Relaxed structures: Pnma Ca3SiO(001) on P-3m1 ZrSe2(0001)

2 cells of Ca3SiO(001) on 10 of ZrSe2(0001), with [100] along [1-100]; the film is strained by +1.2% and −0.9% in the plane and +0.1% along its normal. The learned potential PET-MAD placed the film on the substrate, for up to three pairs of terminations. DFT then relaxed up to 6 Å on each side of the interface, with the rest of the substrate held and the rest of the film rigid, and the same atoms of each slab alone.

The interface (84 Ca, 28 O, 80 Se, 28 Si and 40 Zr atoms), relaxed in r2SCAN+rVV10:
260
Lattice="0 6.5747 0 -18.9795 0 0 0 0 60.48" pbc="T T F"
Se -17.08 1.095 7.137
Se -13.284 1.095 7.137
Se -9.488 1.095 7.137
Se -5.692 1.095 7.137
Se -1.897 1.095 7.137
Se -15.182 4.383 7.137
Se -11.386 4.383 7.137
Se -7.59 4.383 7.137
Se -3.795 4.383 7.137
Se 0.001 4.383 7.137
Zr -17.087 3.279 8.7
Zr -13.291 3.279 8.7
Zr -9.495 3.279 8.7
Zr -5.699 3.279 8.7
Zr -1.903 3.279 8.7
Zr -15.189 6.566 8.7
Zr -11.393 6.566 8.7
Zr -7.597 6.566 8.7
Zr -3.801 6.566 8.7
Zr -0.005 6.566 8.7
Se -15.185 2.193 10.257
Se -11.389 2.193 10.257
Se -7.593 2.193 10.257
Se -3.797 2.193 10.257
Se -0.002 2.193 10.257
Se -17.083 5.48 10.257
Se -13.287 5.48 10.257
Se -9.491 5.48 10.257
Se -5.695 5.48 10.257
Se -1.899 5.48 10.257
Se -17.081 1.096 13.276
Se -13.286 1.096 13.276
Se -9.49 1.096 13.276
Se -5.694 1.096 13.276
Se -1.898 1.096 13.276
Se -15.184 4.383 13.276
Se -11.388 4.383 13.276
Se -7.592 4.383 13.276
Se -3.796 4.383 13.276
Se 0 4.383 13.276
Zr -15.184 0 14.843
Zr -11.388 0 14.843
Zr -7.592 0 14.843
Zr -3.796 0 14.843
Zr 0 0 14.843
Zr -17.081 3.287 14.843
Zr -13.286 3.287 14.843
Zr -9.49 3.287 14.843
Zr -5.694 3.287 14.843
Zr -1.898 3.287 14.843
Se -15.184 2.192 16.411
Se -11.388 2.192 16.411
Se -7.592 2.192 16.411
Se -3.796 2.192 16.411
Se 0 2.192 16.411
Se -17.081 5.479 16.411
Se -13.286 5.479 16.411
Se -9.49 5.479 16.411
Se -5.694 5.479 16.411
Se -1.898 5.479 16.411
Se -17.081 1.096 19.468
Se -13.286 1.096 19.468
Se -9.49 1.096 19.468
Se -5.694 1.096 19.468
Se -1.898 1.096 19.468
Se -15.184 4.383 19.468
Se -11.388 4.383 19.468
Se -7.592 4.383 19.468
Se -3.796 4.383 19.468
Se 0 4.383 19.468
Zr -15.184 0 21.036
Zr -11.388 0 21.036
Zr -7.592 0 21.036
Zr -3.796 0 21.036
Zr 0 0 21.036
Zr -17.081 3.287 21.036
Zr -13.286 3.287 21.036
Zr -9.49 3.287 21.036
Zr -5.694 3.287 21.036
Zr -1.898 3.287 21.036
Se -15.184 2.192 22.603
Se -11.388 2.192 22.603
Se -7.592 2.192 22.603
Se -3.796 2.192 22.603
Se 0 2.192 22.603
Se -17.081 5.479 22.603
Se -13.286 5.479 22.603
Se -9.49 5.479 22.603
Se -5.694 5.479 22.603
Se -1.898 5.479 22.603
Se -13.288 1.111 25.545
Se -9.485 1.107 25.545
Se -11.386 4.402 25.521
Se -17.122 1.095 25.63
Se -5.649 1.094 25.62
Se -15.211 4.359 25.56
Se -7.563 4.353 25.555
Se -1.891 1.099 25.706
Se -3.767 4.371 25.669
Se -0.02 4.371 25.673
Zr -11.391 0.001 27.084
Zr -13.263 3.318 27.07
Zr -9.512 3.315 27.068
Zr -15.178 6.55 27.084
Zr -7.587 6.544 27.073
Zr -17.063 3.296 27.167
Zr -5.704 3.295 27.161
Zr -1.895 3.299 27.241
Zr -18.973 6.552 27.238
Zr -3.795 6.556 27.23
Se -15.068 2.134 28.714
Se -7.699 2.127 28.704
Se -11.385 2.164 28.741
Se -13.303 5.505 28.736
Se -9.466 5.505 28.736
Se -17.029 5.491 28.819
Se -5.739 5.489 28.806
Se -18.902 2.204 28.913
Se -3.874 2.197 28.905
Se -1.898 5.512 28.882
Ca -11.385 4.368 30.588
Ca -1.913 3.333 30.875
Ca -16.348 3.399 30.872
Ca -6.504 3.457 30.866
Ca -9.129 1.093 31.538
Ca -13.611 1.087 31.561
Ca -18.563 0.857 31.691
Ca -4.282 0.918 31.755
O -16.286 1.323 32.128
O -6.615 1.328 32.129
O -11.384 1.06 32.187
O -1.917 1.294 32.163
Si -13.79 4.297 32.411
Si -9.022 4.302 32.485
Si -4.25 4.359 32.514
Si -18.569 4.353 32.591
Ca -16.133 6.072 33.584
Ca -6.748 6.078 33.61
Ca -11.369 2.704 33.733
Ca -1.903 6.061 33.686
Ca -11.345 6.058 33.755
Ca -16.221 2.683 33.91
Ca -6.71 2.695 33.905
Ca -1.875 2.698 33.931
Ca -13.783 4.498 35.377
Ca -4.307 4.537 35.409
O -16.124 4.478 35.546
O -11.434 4.459 35.549
O -6.652 4.48 35.55
Si -18.537 1.194 35.588
Si -13.789 1.166 35.586
Si -9.035 1.183 35.573
Si -4.295 1.178 35.598
Ca -18.518 4.548 35.623
Ca -9.038 4.489 35.619
O -1.949 4.482 35.569
Ca -15.987 2.813 37.112
Ca -11.586 2.786 37.088
Ca -6.498 2.813 37.112
Ca -2.096 2.786 37.088
Ca -15.987 6.101 37.213
Ca -11.579 6.073 37.236
Ca -6.497 6.101 37.213
Ca -2.09 6.073 37.236
Ca -18.53 1.218 38.598
Ca -9.04 1.218 38.598
O -16.156 1.221 38.826
O -11.411 1.221 38.827
O -6.666 1.221 38.826
O -1.921 1.221 38.827
Si -18.526 4.534 38.831
Si -13.789 4.482 38.82
Si -9.036 4.534 38.831
Si -4.299 4.482 38.82
Ca -13.782 1.225 39.055
Ca -4.292 1.225 39.055
Ca -16.319 2.916 40.439
Ca -11.237 2.942 40.417
Ca -6.829 2.916 40.439
Ca -1.747 2.942 40.417
Ca -16.326 6.204 40.544
Ca -6.836 6.204 40.544
Ca -11.237 6.229 40.567
Ca -1.747 6.229 40.567
Ca -13.783 4.516 41.927
Ca -4.294 4.516 41.927
Si -18.527 1.247 42.149
Si -9.037 1.247 42.149
Si -13.79 1.196 42.159
Si -4.301 1.196 42.159
O -16.156 4.509 42.156
O -11.411 4.508 42.155
O -6.666 4.509 42.156
O -1.921 4.508 42.155
Ca -18.529 4.502 42.384
Ca -9.039 4.502 42.384
Ca -11.586 2.786 43.746
Ca -2.096 2.786 43.746
Ca -15.987 2.813 43.77
Ca -6.498 2.813 43.77
Ca -15.987 6.101 43.871
Ca -11.579 6.073 43.895
Ca -6.497 6.101 43.871
Ca -2.09 6.073 43.895
Ca -18.53 1.218 45.256
Ca -9.04 1.218 45.256
O -16.156 1.221 45.484
O -11.411 1.221 45.485
O -6.666 1.221 45.484
O -1.921 1.221 45.485
Si -18.526 4.534 45.489
Si -13.789 4.482 45.478
Si -9.036 4.534 45.489
Si -4.299 4.482 45.478
Ca -13.782 1.225 45.713
Ca -4.292 1.225 45.713
Ca -16.319 2.916 47.097
Ca -11.237 2.942 47.075
Ca -6.829 2.916 47.097
Ca -1.747 2.942 47.075
Ca -16.326 6.204 47.202
Ca -11.237 6.229 47.225
Ca -6.836 6.204 47.202
Ca -1.747 6.229 47.225
Ca -13.782 4.434 48.639
Ca -4.292 4.434 48.639
Si -18.53 1.268 48.807
Si -13.784 1.27 48.802
Si -9.04 1.268 48.807
Si -4.295 1.27 48.802
O -16.172 4.522 48.781
O -11.398 4.526 48.78
O -6.682 4.522 48.781
O -1.908 4.526 48.78
Ca -18.526 4.499 48.965
Ca -9.037 4.499 48.965
Ca -16.015 6.293 50.295
Ca -11.553 6.287 50.304
Ca -6.525 6.293 50.295
Ca -2.063 6.287 50.304
Ca -16.111 2.967 50.647
Ca -11.454 2.963 50.636
Ca -6.621 2.967 50.647
Ca -1.964 2.963 50.636
Si -13.785 4.614 51.915
Si -4.295 4.614 51.915
Si -18.532 4.598 51.978
Si -9.042 4.598 51.978
Ca -18.532 1.279 52.103
Ca -9.043 1.279 52.103
O -16.136 1.032 52.158
O -11.44 1.031 52.161
O -6.646 1.032 52.158
O -1.95 1.031 52.161
Ca -13.785 1.381 52.289
Ca -4.296 1.381 52.289
Ca -16.163 5.627 53.351
Ca -11.415 5.623 53.356
Ca -6.673 5.627 53.351
Ca -1.925 5.623 53.356

The strained slab of Pnma Ca3SiO(001) alone (84 Ca, 28 O and 28 Si atoms), relaxed in r2SCAN+rVV10:
140
Lattice="0 6.5747 0 -18.9795 0 0 0 0 35.84" pbc="T T F"
Ca -16.148 3.361 6.714
Ca -11.422 3.364 6.709
Ca -6.659 3.361 6.714
Ca -1.933 3.364 6.709
Ca -18.531 1.054 7.825
Ca -9.041 1.054 7.825
O -16.175 1.388 7.922
O -11.396 1.39 7.919
O -6.685 1.388 7.922
O -1.906 1.389 7.919
Ca -13.784 1.12 7.977
Ca -4.294 1.12 7.977
Si -18.531 4.37 8.119
Si -13.784 4.39 8.093
Si -9.041 4.37 8.119
Si -4.295 4.389 8.093
Ca -16.204 6.021 9.424
Ca -11.366 6.028 9.434
Ca -6.714 6.021 9.424
Ca -1.876 6.028 9.434
Ca -16.273 2.688 9.77
Ca -11.295 2.697 9.759
Ca -6.783 2.688 9.77
Ca -1.806 2.696 9.759
Ca -13.784 4.491 11.115
Ca -4.294 4.491 11.115
Si -13.784 1.144 11.248
Si -4.294 1.144 11.248
Si -18.531 1.136 11.256
Si -9.041 1.136 11.256
O -16.142 4.469 11.284
O -11.426 4.466 11.286
O -6.652 4.469 11.284
O -1.936 4.466 11.285
Ca -18.528 4.541 11.438
Ca -9.039 4.541 11.438
Ca -15.985 2.787 12.877
Ca -11.584 2.76 12.853
Ca -6.495 2.787 12.877
Ca -2.094 2.76 12.853
Ca -11.577 6.047 13.002
Ca -2.087 6.047 13.002
Ca -15.984 6.075 12.978
Ca -6.495 6.075 12.978
Ca -18.528 1.192 14.363
Ca -9.038 1.192 14.363
O -16.154 1.195 14.591
O -11.409 1.195 14.592
O -6.664 1.195 14.591
O -1.919 1.195 14.592
Si -18.524 4.508 14.596
Si -13.786 4.456 14.585
Si -9.034 4.508 14.596
Si -4.296 4.456 14.585
Ca -13.78 1.199 14.82
Ca -4.29 1.199 14.82
Ca -16.317 2.89 16.204
Ca -11.235 2.916 16.182
Ca -6.827 2.89 16.204
Ca -1.745 2.916 16.182
Ca -16.323 6.177 16.309
Ca -11.234 6.203 16.332
Ca -6.834 6.177 16.309
Ca -1.745 6.203 16.332
Ca -13.781 4.49 17.692
Ca -4.291 4.49 17.692
Si -18.524 1.221 17.914
Si -13.788 1.17 17.924
Si -9.035 1.221 17.914
Si -4.298 1.17 17.924
O -16.153 4.483 17.921
O -11.409 4.482 17.92
O -6.664 4.483 17.921
O -1.919 4.482 17.92
Ca -18.527 4.476 18.149
Ca -9.037 4.476 18.149
Ca -15.985 2.787 19.535
Ca -11.584 2.76 19.512
Ca -6.495 2.787 19.535
Ca -2.094 2.76 19.512
Ca -15.984 6.075 19.637
Ca -6.495 6.075 19.637
Ca -11.577 6.047 19.66
Ca -2.087 6.047 19.66
Ca -18.528 1.192 21.021
Ca -9.038 1.192 21.021
O -16.154 1.195 21.249
O -11.409 1.195 21.25
O -6.664 1.195 21.249
O -1.919 1.195 21.25
Si -13.786 4.456 21.244
Si -4.296 4.456 21.244
Si -18.524 4.508 21.255
Si -9.034 4.508 21.255
Ca -13.78 1.199 21.479
Ca -4.29 1.199 21.479
Ca -11.235 2.916 22.84
Ca -1.745 2.916 22.84
Ca -16.317 2.89 22.862
Ca -6.827 2.89 22.862
Ca -16.323 6.177 22.967
Ca -11.234 6.203 22.99
Ca -6.834 6.177 22.967
Ca -1.745 6.203 22.99
Ca -13.78 4.408 24.404
Ca -4.29 4.408 24.404
O -16.169 4.496 24.546
O -11.395 4.499 24.545
O -6.679 4.496 24.546
O -1.906 4.499 24.545
Si -18.527 1.242 24.573
Si -13.782 1.244 24.567
Si -9.038 1.242 24.573
Si -4.292 1.244 24.567
Ca -18.524 4.473 24.731
Ca -9.034 4.473 24.731
Ca -16.012 6.267 26.06
Ca -11.55 6.261 26.07
Ca -6.523 6.267 26.06
Ca -2.061 6.261 26.07
Ca -16.108 2.941 26.412
Ca -11.452 2.936 26.401
Ca -6.619 2.941 26.412
Ca -1.962 2.936 26.401
Si -18.529 4.572 27.744
Si -13.782 4.588 27.68
Si -9.04 4.572 27.744
Si -4.293 4.588 27.68
O -16.133 1.006 27.923
O -11.438 1.005 27.926
O -6.644 1.006 27.923
O -1.948 1.005 27.926
Ca -18.53 1.253 27.868
Ca -9.04 1.253 27.868
Ca -13.783 1.355 28.055
Ca -4.293 1.355 28.055
Ca -16.16 5.601 29.116
Ca -11.413 5.597 29.121
Ca -6.671 5.601 29.116
Ca -1.923 5.597 29.121
